Relaxed point defects in SrBa4O10 (I4/m)

Each is one defect in a periodic cell, named by the atoms that it adds and removes. Nearby atoms may have rearranged, and its site needn't be the most stable one. Unless it was free, the lattice is the bulk crystal's, which may come from another functional.

One Ba vacancy (Ba15O40Sr4, charge -2), relaxed in r2SCAN:
59
Lattice="0 8.3987 -6.8316 8.3987 0 -6.8316 -8.3987 0 -6.8316" pbc="T T T"
O -0.036 8.363 -17.851
Ba -2.518 7.573 -17.077
Ba 0.86 5.869 -17.041
O -0.942 2.332 -14.411
O 0.695 6.202 -14.415
O -2.43 7.612 -14.409
O 6.008 7.59 -14.41
Sr 0.088 0.125 -13.666
Ba -1.518 4.899 -13.664
Ba 3.238 6.55 -13.664
Ba -4.942 6.636 -13.663
O -0.942 2.33 -12.923
O -4.14 4.139 -12.916
O 4.352 4.263 -12.916
O 0.691 6.207 -12.922
O -2.439 7.635 -12.919
O 5.976 7.583 -12.918
O -3.45 1.813 -10.981
O -6.621 3.408 -11.019
O 1.82 3.41 -10.978
O -1.779 5.023 -11.008
O 6.664 5.001 -10.98
O -4.98 6.524 -10.976
O 3.42 6.642 -11.006
Ba 2.503 0.863 -10.309
Ba -0.805 2.535 -10.312
Sr 4.196 4.178 -10.324
Ba 0.855 5.87 -10.289
Ba -2.522 7.568 -10.256
Sr -4.204 4.181 -10.17
O 0.021 0.055 -9.524
O -3.356 1.751 -9.495
O 4.942 1.804 -9.52
O -6.584 3.415 -9.517
O 1.769 3.404 -9.477
O -1.749 4.999 -9.518
O 6.609 5.02 -9.492
O 3.411 6.533 -9.52
O -4.986 6.662 -9.492
O -0.043 8.376 -9.478
O -5.924 0.611 -7.575
O 2.369 0.771 -7.584
O -0.823 2.454 -7.582
O 4.25 4.135 -7.589
O -4.044 4.265 -7.583
O 0.863 5.994 -7.579
Sr -0.084 0.076 -6.835
Ba 4.971 1.599 -6.834
Ba -3.565 1.772 -6.834
Ba 1.704 3.36 -6.832
Ba -1.619 5.076 -6.833
O -5.926 0.613 -6.085
O 2.367 0.774 -6.089
O -0.821 2.458 -6.086
O 0.859 6.004 -6.085
O -3.359 1.757 -4.175
O 0.025 0.043 -4.142
Ba 2.503 0.858 -3.362
Ba -0.803 2.534 -3.36

One Ba vacancy (Ba15O40Sr4, charge -1, atomic moments summing to 0.9 μB), loosely relaxed in r2SCAN:
59
Lattice="0 8.3987 -6.8316 8.3987 0 -6.8316 -8.3987 0 -6.8316" pbc="T T T"
O -0.033 8.379 -17.862
Ba -2.515 7.572 -17.079
Ba 0.848 5.874 -17.039
O -0.901 2.344 -14.391
O 0.691 6.22 -14.415
O -2.434 7.602 -14.411
O 6.038 7.605 -14.402
Ba -1.509 4.925 -13.662
Ba -4.947 6.639 -13.663
Ba 3.209 6.601 -13.66
O -0.907 2.335 -12.942
O -4.141 4.131 -12.919
O 4.286 4.248 -12.946
O 0.692 6.222 -12.923
O -2.438 7.615 -12.922
O 5.941 7.571 -12.923
O -3.429 1.81 -10.987
O -6.62 3.408 -11.025
O 1.825 3.419 -10.961
O -1.779 5.013 -10.994
O 6.619 4.991 -10.989
O -4.975 6.519 -10.976
O 3.419 6.638 -11.004
Ba 2.506 0.852 -10.311
Ba -0.809 2.533 -10.292
Sr 4.206 4.182 -10.266
Ba 0.846 5.879 -10.293
Ba -2.511 7.569 -10.259
Sr -4.193 4.177 -10.233
O 0.021 0.041 -9.535
O -3.361 1.757 -9.5
O 4.964 1.808 -9.513
O -6.575 3.424 -9.535
O 1.778 3.409 -9.471
O -1.793 4.993 -9.507
O 6.613 5.012 -9.502
O 3.419 6.529 -9.518
O -4.982 6.655 -9.492
O -0.033 8.387 -9.469
O -5.914 0.596 -7.574
O 2.382 0.784 -7.584
O -0.83 2.469 -7.579
O 4.255 4.129 -7.58
O -4.107 4.252 -7.557
O 0.859 5.987 -7.581
Sr -8.285 0.111 -6.837
Sr -0.083 0.087 -6.831
Ba 4.955 1.587 -6.832
Ba -3.547 1.709 -6.836
Ba 1.685 3.357 -6.83
Ba -1.585 5.096 -6.831
O -5.912 0.598 -6.088
O 2.378 0.786 -6.09
O -0.832 2.474 -6.09
O 0.847 6.009 -6.087
O -3.362 1.76 -4.167
O 0.026 0.038 -4.133
Ba 2.509 0.852 -3.364
Ba -0.804 2.53 -3.379

One Sr vacancy (Ba16O40Sr3, charge -2), loosely relaxed in r2SCAN:
59
Lattice="0 8.3987 -6.8316 8.3987 0 -6.8316 -8.3987 0 -6.8316" pbc="T T T"
O 0.002 8.391 -17.773
Ba 0.807 5.88 -17.127
Ba -2.519 7.589 -17.126
O -0.872 2.697 -14.412
O 0.732 5.968 -14.416
O 5.705 7.523 -14.411
O -2.437 7.665 -14.414
Ba 1.627 3.204 -13.662
Ba -1.764 5.124 -13.665
Ba 3.28 6.631 -13.663
Ba -5.194 6.767 -13.667
O -0.873 2.695 -12.923
O -4.2 4.204 -12.916
O 4.196 4.198 -12.918
O 0.733 5.961 -12.922
O 5.705 7.525 -12.921
O -2.434 7.67 -12.92
O 0.003 8.395 -11.063
O -3.4 1.801 -11.014
O 5.041 1.806 -10.976
O -6.584 3.367 -10.973
O 1.804 3.393 -11.018
O -1.823 5.034 -10.976
O 6.605 4.998 -11.013
O -5.007 6.605 -11.015
O 3.37 6.581 -10.976
Ba 2.518 0.813 -10.294
Ba -0.805 2.518 -10.294
Sr 4.199 4.195 -10.251
Sr -4.197 4.195 -10.249
Ba 0.809 5.879 -10.21
Ba -2.515 7.589 -10.209
O -3.356 1.807 -9.525
O 4.998 1.8 -9.487
O -6.599 3.393 -9.484
O 1.809 3.363 -9.528
O -1.788 5.002 -9.488
O 6.579 5.04 -9.525
O -5.032 6.578 -9.526
O 3.391 6.6 -9.488
O 0.004 0.003 -9.437
O 2.441 0.726 -7.585
O -5.699 0.874 -7.579
O -0.734 2.426 -7.583
O -4.201 4.197 -7.588
O 4.202 4.195 -7.586
O 0.881 5.698 -7.578
Sr -0.001 0 -6.834
Ba 5.193 1.63 -6.834
Ba -3.279 1.764 -6.833
Ba 1.76 3.273 -6.837
Ba -1.628 5.19 -6.833
O 2.434 0.727 -6.09
O -5.702 0.876 -6.09
O -0.736 2.433 -6.088
O 0.879 5.702 -6.088
Ba 2.52 0.807 -3.38
Ba -0.811 2.515 -3.381
O -0.004 0.001 -2.727

One Sr vacancy (Ba16O40Sr3, charge -1, atomic moments summing to 0.9 μB), loosely relaxed in r2SCAN:
59
Lattice="0 8.3987 -6.8316 8.3987 0 -6.8316 -8.3987 0 -6.8316" pbc="T T T"
O 0.001 8.393 -17.757
Ba 0.814 5.869 -17.111
Ba -2.522 7.588 -17.107
O 0.002 8.398 -16.266
O -0.879 2.691 -14.406
O 0.729 5.971 -14.412
O 5.719 7.522 -14.401
O -2.437 7.666 -14.411
Ba 1.623 3.227 -13.667
Ba -1.759 5.127 -13.662
Ba 3.266 6.636 -13.669
Ba -5.169 6.76 -13.665
O -0.88 2.693 -12.931
O -4.201 4.203 -12.921
O 4.198 4.2 -12.921
O 0.732 5.961 -12.923
O 5.717 7.523 -12.932
O -2.43 7.671 -12.923
O 0.002 8.396 -11.068
O -3.397 1.794 -11.013
O 5.031 1.801 -10.976
O -6.589 3.368 -10.973
O 1.807 3.39 -11.015
O -1.815 5.03 -10.974
O 6.601 5.002 -11.015
O -5.007 6.608 -11.014
O 3.378 6.588 -10.975
Ba 2.521 0.815 -10.272
Ba -0.813 2.527 -10.279
Sr -4.197 4.195 -10.259
Sr 4.198 4.196 -10.243
Ba 0.807 5.868 -10.224
Ba -2.521 7.578 -10.226
O -3.37 1.804 -9.526
O 5.002 1.797 -9.489
O -6.597 3.393 -9.486
O 1.803 3.369 -9.529
O -1.794 5.006 -9.488
O 6.587 5.033 -9.528
O -5.023 6.585 -9.527
O 3.391 6.605 -9.488
O 2.44 0.725 -7.579
O -5.716 0.872 -7.57
O -0.729 2.426 -7.578
O -4.198 4.199 -7.578
O 4.202 4.196 -7.582
O 0.883 5.704 -7.571
Sr 0.001 0.001 -6.835
Ba 5.169 1.636 -6.831
Ba -3.264 1.763 -6.839
Ba 1.761 3.264 -6.835
Ba -1.622 5.169 -6.841
O 2.43 0.724 -6.092
O -5.718 0.874 -6.101
O -0.732 2.435 -6.089
O 0.88 5.707 -6.097
Ba 2.525 0.819 -3.398
Ba -0.807 2.525 -3.391
O -0.002 0.001 -2.745

One O vacancy (Ba16O39Sr4, charge -2), relaxed in r2SCAN:
59
Lattice="0 8.3987 -6.8316 8.3987 0 -6.8316 -8.3987 0 -6.8316" pbc="T T T"
Ba 0.853 5.941 -17.024
Ba -2.46 7.595 -17.039
O -0.064 8.222 -16.214
O -0.797 2.272 -14.434
O 5.919 7.551 -14.4
O -2.462 7.668 -14.395
O 0.942 5.572 -14.312
Ba -1.672 5.167 -13.703
Ba -5.06 6.782 -13.681
Ba 3.305 6.657 -13.634
Ba 1.683 2.995 -13.549
O -1.057 2.774 -13.056
O 0.712 6.245 -12.989
O -4.165 4.195 -12.924
O 4.216 4.189 -12.93
O 6.094 7.636 -12.918
O -2.515 7.666 -12.911
O 0.902 0.959 -11.985
O -3.333 1.74 -11.044
O -6.544 3.387 -10.989
O 1.958 3.591 -10.967
O -1.749 5.001 -11.019
O 6.654 5.03 -11.009
O -4.968 6.61 -11
O 3.436 6.618 -11.009
Ba -0.657 2.334 -10.429
Sr -4.138 4.18 -10.272
Sr 4.256 4.194 -10.25
Ba 0.83 5.874 -10.279
Ba -2.505 7.59 -10.274
Ba 2.486 0.778 -10.164
O -3.307 1.83 -9.562
O 5.068 1.824 -9.559
O -6.611 3.419 -9.495
O 1.788 3.39 -9.5
O -1.753 5.041 -9.53
O 6.65 4.993 -9.52
O 3.449 6.526 -9.524
O -4.948 6.566 -9.508
O -5.699 0.725 -7.595
O 2.447 0.792 -7.554
O -0.757 2.537 -7.62
O -4.185 4.21 -7.598
O 4.225 4.224 -7.59
O 0.826 5.902 -7.583
Sr -0.015 0.107 -6.994
Sr 0.061 8.324 -7.017
Ba -3.334 1.73 -6.933
Ba 5.036 1.67 -6.861
Ba -1.686 5.034 -6.869
Ba 1.738 3.387 -6.818
O 2.452 0.827 -6.061
O -0.742 2.46 -6.126
O 0.787 5.959 -6.091
O 0.021 0.004 -4.185
O -3.402 1.763 -4.218
Ba -0.766 2.542 -3.458
Ba 2.581 0.817 -3.329
O -0.008 0.012 -2.687

One O vacancy (Ba16O39Sr4, charge -1, atomic moments summing to 0.9 μB), loosely relaxed in r2SCAN:
59
Lattice="0 8.3987 -6.8316 8.3987 0 -6.8316 -8.3987 0 -6.8316" pbc="T T T"
Ba 0.836 5.946 -17.062
Ba -2.506 7.588 -17.034
O -0.039 8.386 -16.488
O -0.805 2.395 -14.41
O 0.861 5.796 -14.384
O -2.397 7.605 -14.398
O 5.926 7.577 -14.374
Ba 1.739 3.153 -13.637
Ba -1.681 5.039 -13.644
Ba 3.324 6.677 -13.631
Ba -5.112 6.836 -13.613
O -0.831 2.43 -12.918
O -4.191 4.196 -12.901
O 4.198 4.184 -12.901
O 0.706 6.185 -12.947
O -2.495 7.599 -12.912
O 6.107 7.652 -12.89
O 1.977 0.623 -12.555
O -3.335 1.741 -11.01
O 5.014 1.8 -10.995
O -6.582 3.418 -10.998
O 1.818 3.456 -10.972
O -1.793 4.997 -10.988
O 6.617 5.021 -10.983
O 3.413 6.586 -10.998
O -4.967 6.574 -10.947
Ba 0.826 5.892 -10.264
Ba -2.516 7.58 -10.262
Ba 2.515 0.823 -10.16
Ba -0.779 2.481 -10.248
Sr -4.189 4.197 -10.243
Sr 4.209 4.195 -10.216
O 5.047 1.804 -9.504
O -3.357 1.859 -9.522
O -6.642 3.441 -9.507
O 1.785 3.434 -9.482
O -1.754 5.01 -9.499
O 6.62 4.991 -9.494
O -4.973 6.592 -9.457
O 3.407 6.563 -9.508
O -5.806 0.819 -7.768
O 2.442 0.796 -7.564
O -0.806 2.49 -7.596
O -4.195 4.195 -7.569
O 4.201 4.235 -7.569
O 0.775 5.975 -7.565
Sr -0.001 0.037 -7.081
Sr 0.043 8.398 -7.036
Ba -3.383 1.681 -6.847
Ba 5.028 1.686 -6.822
Ba 1.706 3.404 -6.813
Ba -1.702 5.037 -6.828
O 2.428 0.816 -6.079
O -0.761 2.386 -6.112
O 0.743 5.961 -6.073
O -0.014 0 -4.173
Ba 2.539 0.837 -3.44
Ba -0.799 2.536 -3.449
O -0.02 0.012 -2.676

One interstitial Sr atom (Ba16O40Sr5, charge +2), loosely relaxed in r2SCAN:
61
Lattice="0 8.3987 -6.8316 8.3987 0 -6.8316 -8.3987 0 -6.8316" pbc="T T T"
Ba -2.433 7.586 -17.212
O 0.196 8.155 -16.88
Ba 0.707 5.469 -16.674
O 3.078 6.958 -16.708
O -0.774 2.588 -14.456
O 5.763 7.593 -14.519
O -2.172 7.65 -14.476
O 0.811 5.986 -14.273
Ba -4.603 6.664 -13.995
Ba 3.344 6.685 -13.67
Ba -1.62 4.993 -13.581
Ba 1.724 3.263 -13.493
O -0.857 2.438 -12.972
O -2.318 7.633 -12.991
O 5.905 7.571 -13.037
O 4.243 4.213 -12.923
O -4.161 4.279 -12.915
O 0.819 5.983 -12.801
Sr -6.743 7.499 -11.961
O -0.206 0.421 -11.341
O -4.886 6.207 -11.109
O -3.404 1.772 -10.956
O -1.739 4.988 -10.959
O 6.626 4.996 -10.95
O 3.397 6.605 -11.046
O 4.935 1.857 -10.948
O 1.716 3.521 -10.862
O -6.616 3.257 -10.832
Ba -2.668 7.548 -10.359
Sr 4.214 4.282 -10.321
Ba -0.848 2.603 -10.169
Sr -4.168 4.055 -10.195
Ba 0.776 5.942 -10.191
Ba 2.554 1.241 -9.875
O 3.433 6.657 -9.577
O -3.365 1.658 -9.476
O 5.082 1.724 -9.466
O 6.473 5.005 -9.465
O -1.865 5.073 -9.483
O -6.441 3.232 -9.351
O 1.814 3.666 -9.381
O -0.623 2.403 -7.567
O 4.237 4.118 -7.577
O -4.296 4.174 -7.58
O 2.384 0.798 -7.457
Sr 7.991 0.174 -7.18
O -6.257 0.556 -7.152
O 0.874 6.189 -7.124
Ba -3.181 1.75 -6.874
Ba -1.74 5.03 -6.863
Ba 4.969 1.728 -6.762
Ba 1.735 3.43 -6.673
Sr 0.064 0.009 -6.645
O -0.735 2.404 -6.085
O 2.458 0.799 -5.984
O -5.457 0.934 -5.933
O 0.516 5.562 -5.797
O -0.065 0.013 -4.136
Ba -0.912 2.488 -3.455
Ba 2.523 0.767 -3.365
O -0.046 0.013 -2.662

One interstitial Sr atom (Ba16O40Sr5, charge +1, atomic moments summing to 0.9 μB), loosely relaxed in r2SCAN:
61
Lattice="0 8.3987 -6.8316 8.3987 0 -6.8316 -8.3987 0 -6.8316" pbc="T T T"
Ba -2.412 7.579 -17.233
O 0.203 8.081 -16.9
O 3.091 6.866 -16.677
Ba 0.698 5.419 -16.61
O -0.753 2.632 -14.468
O 5.777 7.624 -14.528
O -2.153 7.673 -14.489
O 0.828 5.961 -14.213
Ba -4.608 6.701 -14.017
Ba 3.367 6.685 -13.67
Ba 1.746 3.252 -13.456
Ba -1.622 5.022 -13.549
O -0.858 2.451 -12.986
O 5.935 7.621 -13.048
O -2.306 7.658 -13.003
O 4.289 4.226 -12.917
O -4.17 4.301 -12.913
O 0.826 6.017 -12.741
Sr -6.832 7.332 -12.071
O -0.133 0.442 -11.325
O -4.849 6.244 -11.142
O 3.419 6.611 -11.067
O -3.403 1.796 -10.969
O 4.927 1.841 -10.959
O 1.708 3.521 -10.861
O -1.732 5.015 -10.945
O 6.47 4.981 -10.884
O -6.585 3.223 -10.777
Ba -2.667 7.571 -10.369
Sr 4.174 4.252 -10.281
Ba -0.861 2.634 -10.181
Sr -4.186 4.086 -10.186
Ba 0.786 5.965 -10.102
Ba 2.518 1.145 -9.967
O 3.484 6.656 -9.602
O -3.36 1.658 -9.49
O 5.057 1.76 -9.473
O -1.893 5.082 -9.47
O 1.764 3.593 -9.376
O 6.425 5.023 -9.394
O -6.389 3.178 -9.296
O -0.639 2.394 -7.593
O 4.235 4.141 -7.574
O -4.297 4.181 -7.571
O 2.394 0.787 -7.49
O 0.902 6.31 -7.417
Sr 8.025 0.189 -7.234
O -6.229 0.58 -7.142
Ba -3.215 1.765 -6.875
Ba 4.956 1.739 -6.788
Ba -1.631 5.087 -6.828
Sr 0.088 0.011 -6.656
Ba 1.704 3.496 -6.669
O -0.754 2.365 -6.114
O 2.467 0.813 -6.014
O -5.457 0.876 -5.888
O 0.442 5.33 -5.464
O -0.083 0.037 -4.18
Ba -0.928 2.528 -3.509
Ba 2.527 0.759 -3.393
O -0.063 0.088 -2.711

One interstitial O atom (Ba16O41Sr4, charge -2), loosely relaxed in r2SCAN:
61
Lattice="0 8.3987 -6.8316 8.3987 0 -6.8316 -8.3987 0 -6.8316" pbc="T T T"
O -0.026 8.367 -17.84
Ba 0.823 5.88 -17.085
Ba -2.513 7.567 -17.11
O -1.769 5.071 -16.334
O 0.007 8.378 -16.341
O -0.662 2.439 -14.41
O 0.668 5.961 -14.408
O -2.49 7.563 -14.382
O 6.558 7.519 -14.253
Ba 3.276 6.807 -13.812
Ba 1.734 3.451 -13.67
Ba -1.729 4.952 -13.673
Ba -5.032 6.714 -13.63
Sr -0.207 8.328 -13.55
Sr 0.202 0.074 -13.548
O -0.687 2.419 -12.919
O -4.229 4.227 -12.908
O 4.232 4.172 -12.89
O 0.686 5.987 -12.917
O -2.524 7.519 -12.884
O 5.841 7.482 -12.944
O -3.317 1.68 -11.031
O -6.593 3.416 -10.988
O 1.787 3.514 -10.991
O -1.777 4.886 -10.993
O 6.594 4.991 -10.987
O -5.115 6.743 -10.963
O 3.317 6.727 -11.026
Sr -4.127 4.008 -10.373
Sr 4.128 4.413 -10.353
Ba -0.749 2.472 -10.24
Ba 0.75 5.935 -10.24
Ba 2.609 0.918 -10.095
Ba -2.6 7.469 -10.094
O 5.063 2.357 -9.682
O -5.078 6.04 -9.646
O -3.363 1.724 -9.533
O -6.637 3.333 -9.503
O 1.756 3.532 -9.501
O -1.759 4.865 -9.502
O 3.361 6.697 -9.528
O 4.204 0.003 -8.538
O -0.867 2.428 -7.578
O -4.173 4.207 -7.558
O 4.176 4.197 -7.575
O 0.87 5.963 -7.576
O -5.911 0.835 -7.547
O 1.845 0.872 -7.405
Ba 5.126 1.608 -6.992
Ba -3.37 1.692 -6.801
Ba 1.678 3.372 -6.826
Ba -1.679 5.017 -6.819
O 2.584 0.936 -6.109
O -0.786 2.397 -6.093
O 0.783 6.01 -6.092
O -5.879 0.885 -6.049
O 0.036 0.033 -4.182
O -3.263 1.605 -4.139
Ba 2.512 0.837 -3.444
Ba -0.833 2.523 -3.429
O -0.008 0.03 -2.683

One interstitial O atom (Ba16O41Sr4, charge -1, atomic moments summing to 0.9 μB), relaxed in r2SCAN:
61
Lattice="0 8.3987 -6.8316 8.3987 0 -6.8316 -8.3987 0 -6.8316" pbc="T T T"
O -0.037 8.37 -17.842
Ba 0.82 5.876 -17.078
Ba -2.531 7.567 -17.107
O -0.018 8.385 -16.342
O 4.196 8.384 -15.475
O -0.693 2.442 -14.406
O 0.698 5.954 -14.405
O -2.484 7.578 -14.4
O 6.5 7.548 -14.268
Ba 1.72 3.436 -13.672
Ba -1.72 4.965 -13.673
Ba -5.025 6.69 -13.651
Ba 3.259 6.78 -13.718
Sr -0.184 8.349 -13.584
O -0.718 2.408 -12.916
O -4.204 4.195 -12.909
O 4.205 4.207 -12.905
O 0.712 5.996 -12.915
O 5.803 7.496 -12.947
O -2.521 7.552 -12.907
O -3.346 1.73 -11.011
O -6.604 3.421 -10.985
O 1.793 3.482 -10.998
O -1.786 4.919 -10.998
O 6.606 4.981 -10.985
O -5.059 6.664 -10.982
O 3.348 6.673 -11.009
Sr -4.165 4.097 -10.326
Sr 4.169 4.309 -10.322
Ba 2.503 0.904 -10.19
Ba -0.794 2.496 -10.228
Ba 0.796 5.91 -10.228
Ba -2.496 7.496 -10.193
O 5.03 2.147 -9.571
O -5.029 6.265 -9.566
O -3.381 1.763 -9.518
O -6.613 3.37 -9.497
O 1.764 3.484 -9.507
O -1.765 4.92 -9.508
O 6.616 5.04 -9.498
O 3.382 6.646 -9.516
O -5.912 0.822 -7.567
O -0.864 2.431 -7.572
O -4.189 4.23 -7.573
O 4.191 4.167 -7.576
O 0.867 5.966 -7.572
O 1.904 0.85 -7.43
Ba 5.135 1.615 -6.898
Sr -8.214 0.054 -6.75
Ba -3.372 1.713 -6.818
Ba 1.679 3.362 -6.822
Ba -1.678 5.037 -6.823
O -5.877 0.853 -6.073
O 2.603 0.908 -6.111
O -0.792 2.39 -6.086
O 0.79 6.016 -6.086
O 0.045 0.031 -4.181
O -3.333 1.719 -4.15
Ba 2.532 0.838 -3.441
Ba -0.823 2.527 -3.417
O 0.019 0.021 -2.681

O in place of one Ba atom (Ba15O41Sr4, charge -2), loosely relaxed in r2SCAN:
60
Lattice="0 8.3987 -6.8316 8.3987 0 -6.8316 -8.3987 0 -6.8316" pbc="T T T"
O -0.034 8.37 -17.876
Ba 0.924 5.822 -17.189
Ba -2.501 7.532 -17.063
O 0.026 8.345 -16.374
O 3.39 6.749 -16.316
O 0.968 4.996 -14.668
O -0.985 2.318 -14.371
O -2.397 7.607 -14.382
O 6.263 7.667 -14.29
O 0.538 6.295 -14.24
Sr 0.178 0.186 -13.667
Ba 3.144 6.451 -13.667
Ba -4.904 6.615 -13.67
Ba -1.589 4.842 -13.629
O 5.602 7.424 -12.96
O -1.001 2.276 -12.889
O -4.177 4.101 -12.895
O 4.345 4.221 -12.924
O -2.466 7.661 -12.892
O 0.564 6.346 -12.758
O -3.424 1.786 -10.973
O 1.774 3.41 -10.987
O -1.729 4.991 -10.983
O 6.749 5.012 -10.965
O 3.407 6.572 -11.008
O -4.89 6.432 -10.943
Sr 4.183 4.155 -10.361
Ba 2.498 0.852 -10.296
Ba -0.799 2.504 -10.281
Sr -4.156 4.126 -10.164
Ba 0.831 5.858 -10.193
Ba -2.498 7.561 -10.231
O -6.489 3.333 -9.631
O -3.353 1.698 -9.488
O 4.934 1.77 -9.503
O 1.793 3.38 -9.484
O -1.787 4.978 -9.495
O 6.465 4.982 -9.497
O 3.413 6.531 -9.519
O -0.005 8.396 -9.424
O -5.871 0.585 -7.571
O 2.311 0.724 -7.59
O -0.835 2.485 -7.569
O 4.262 4.102 -7.568
O -3.982 4.265 -7.587
O 0.916 5.89 -7.598
Ba 1.717 3.338 -6.86
Ba 4.941 1.528 -6.836
Ba -3.556 1.762 -6.838
Ba -1.614 5.099 -6.802
Sr -0.151 0.216 -6.724
O -5.852 0.592 -6.08
O 2.335 0.74 -6.097
O -0.844 2.516 -6.07
O 0.869 6.071 -6.123
O 1.73 3.297 -4.284
O -3.338 1.754 -4.157
O -0.011 0.071 -4.085
Ba 2.526 0.802 -3.408
Ba -0.778 2.567 -3.273

O in place of one Ba atom (Ba15O41Sr4, charge -3, atomic moments summing to 0.9 μB), loosely relaxed in r2SCAN:
60
Lattice="0 8.3987 -6.8316 8.3987 0 -6.8316 -8.3987 0 -6.8316" pbc="T T T"
Ba 0.998 5.932 -17.267
Ba -2.503 7.534 -17.067
O 0.832 4.98 -14.871
O 0.425 6.339 -14.721
O -2.433 7.636 -14.38
O -0.964 2.347 -14.347
O 6.332 7.689 -14.22
Ba -4.891 6.588 -13.69
Ba -1.483 4.936 -13.575
Ba 2.893 6.339 -13.63
O 5.454 7.38 -13.032
O -0.973 2.31 -12.869
O -4.19 4.087 -12.924
O 4.322 4.198 -12.877
O -2.492 7.645 -12.888
O 0.503 6.41 -12.481
O -0.062 0.013 -11.14
O -3.417 1.779 -10.976
O 5.069 1.802 -10.961
O 1.751 3.307 -10.982
O -4.834 6.537 -10.955
O 3.468 6.489 -10.994
O -1.844 4.947 -10.93
O 6.856 5.109 -10.925
Ba 2.54 0.8 -10.286
Ba -0.817 2.501 -10.264
Sr 4.125 4.113 -10.33
Ba 0.837 5.78 -10.163
Ba -2.423 7.585 -10.215
Sr -4.179 4.146 -10.132
O 0.028 0.035 -9.644
O -6.431 3.202 -9.626
O -3.362 1.718 -9.489
O 4.965 1.693 -9.479
O 1.81 3.312 -9.479
O 6.294 4.992 -9.536
O -4.912 6.642 -9.464
O 3.375 6.578 -9.51
O -1.77 4.988 -9.444
O 0.078 8.305 -9.437
O -5.825 0.587 -7.576
O 2.33 0.702 -7.595
O -0.826 2.46 -7.552
O 4.285 4.103 -7.597
O 0.903 5.865 -7.602
O -4.028 4.24 -7.54
Sr -8.179 0.232 -6.845
Ba 4.965 1.529 -6.83
Ba -3.501 1.739 -6.822
Ba 1.695 3.293 -6.844
Ba -1.657 5.108 -6.778
Sr -0.117 0.088 -6.667
O -5.816 0.573 -6.082
O 2.359 0.74 -6.105
O -0.809 2.489 -6.051
O 0.877 6.049 -6.135
O 1.83 3.388 -4.271
O -0.093 0.377 -4.019
Ba 2.531 0.744 -3.464
Ba -0.72 2.726 -3.187

O in place of one Sr atom (Ba16O41Sr3, charge -2), loosely relaxed in r2SCAN:
60
Lattice="0 8.3987 -6.8316 8.3987 0 -6.8316 -8.3987 0 -6.8316" pbc="T T T"
O 0.056 8.276 -17.642
Ba -2.506 7.566 -17.166
Ba 0.82 5.792 -17.092
O -0.01 8.289 -16.148
O -0.899 2.885 -14.604
O 0.706 6.019 -14.397
O 5.688 7.473 -14.439
O -2.691 7.634 -14.407
Ba 1.66 3.154 -13.666
Ba -1.817 5.258 -13.72
Ba 3.269 6.588 -13.687
Ba -5.261 6.742 -13.682
O -0.923 2.852 -13.119
O 5.658 7.46 -12.952
O -2.257 7.757 -12.971
O -4.144 4.132 -12.937
O 4.194 4.164 -12.935
O 0.762 5.806 -12.917
O -0.523 1.562 -12.676
O 6.585 4.985 -11.053
O 0.018 8.344 -11.099
O -3.37 1.793 -11.036
O 5.024 1.764 -10.997
O -6.555 3.312 -10.988
O 1.798 3.361 -11.015
O -1.768 4.962 -11.016
O -4.978 6.555 -11.046
O 3.364 6.559 -10.989
Ba 2.533 0.767 -10.302
Sr -4.172 4.162 -10.29
Ba -0.77 2.441 -10.176
Sr 4.215 4.17 -10.247
Ba 0.817 5.836 -10.243
Ba -2.513 7.553 -10.221
O 6.596 5.033 -9.566
O -5.028 6.561 -9.557
O 0.009 8.379 -9.597
O -3.35 1.774 -9.547
O 5.036 1.757 -9.506
O -6.564 3.335 -9.498
O 1.831 3.317 -9.527
O -1.793 4.962 -9.524
O 3.398 6.562 -9.499
O 2.526 0.735 -7.584
O -5.697 0.84 -7.581
O -0.691 2.383 -7.571
O -4.217 4.163 -7.606
O 4.192 4.215 -7.606
O 0.851 5.641 -7.585
Ba 5.205 1.578 -6.856
Ba -3.257 1.752 -6.858
Ba -1.645 5.152 -6.857
Sr 0.1 0.01 -6.817
Ba 1.799 3.256 -6.837
O 2.478 0.712 -6.089
O -5.616 0.846 -6.095
O -0.708 2.45 -6.086
O 0.84 5.637 -6.093
Ba -0.802 2.485 -3.483
Ba 2.547 0.765 -3.374

O in place of one Sr atom (Ba16O41Sr3, charge -3, atomic moments summing to 0.9 μB), relaxed in r2SCAN:
60
Lattice="0 8.3987 -6.8316 8.3987 0 -6.8316 -8.3987 0 -6.8316" pbc="T T T"
O 0.106 8.069 -17.567
Ba -2.482 7.66 -17.227
Ba 0.798 5.652 -17.014
O -0.782 3.061 -14.889
O 5.76 7.469 -14.458
O 0.729 6.071 -14.404
O -2.522 7.659 -14.432
Ba -1.766 5.137 -13.753
Ba 1.523 3.102 -13.682
Ba 3.284 6.628 -13.692
Ba -5.198 6.704 -13.681
Sr -0.125 8.335 -13.645
O 5.701 7.499 -12.976
O -4.147 4.111 -12.948
O 4.315 4.222 -12.937
O 0.755 5.844 -12.931
O -2.499 7.676 -12.935
O -0.889 2.94 -12.662
O -0.475 1.59 -12.511
O -3.456 1.82 -11.061
O 0.008 8.296 -11.109
O 4.985 1.748 -11.027
O 1.866 3.374 -11.005
O 6.626 4.934 -11.041
O -1.772 5.076 -10.973
O -5.023 6.498 -11.028
O 3.396 6.553 -11.001
Ba 2.476 0.762 -10.31
Sr -4.146 4.168 -10.339
Sr 4.217 4.175 -10.268
Ba 0.825 5.824 -10.254
Ba -2.561 7.556 -10.236
Ba -0.779 2.522 -10.098
O -3.345 1.762 -9.572
O 6.442 5.249 -9.599
O -0.021 8.327 -9.607
O 4.991 1.748 -9.538
O -6.336 3.296 -9.533
O 1.826 3.327 -9.515
O -1.841 5.002 -9.485
O -5.057 6.582 -9.542
O 3.374 6.586 -9.513
O 0.011 0.076 -9.3
O -5.733 0.777 -7.6
O -0.733 2.414 -7.569
O -4.336 4.144 -7.588
O 4.209 4.203 -7.612
O 0.894 5.594 -7.585
O 2.87 0.82 -7.508
Ba 5.503 1.649 -6.933
Ba -3.336 1.764 -6.884
Ba 1.832 3.189 -6.837
Ba -1.607 5.172 -6.836
O 2.184 0.605 -6.185
O -5.66 0.799 -6.113
O -0.768 2.409 -6.091
O 0.888 5.618 -6.089
O 1.768 3.262 -4.164
Ba -0.842 2.413 -3.547
Ba 2.525 0.748 -3.406
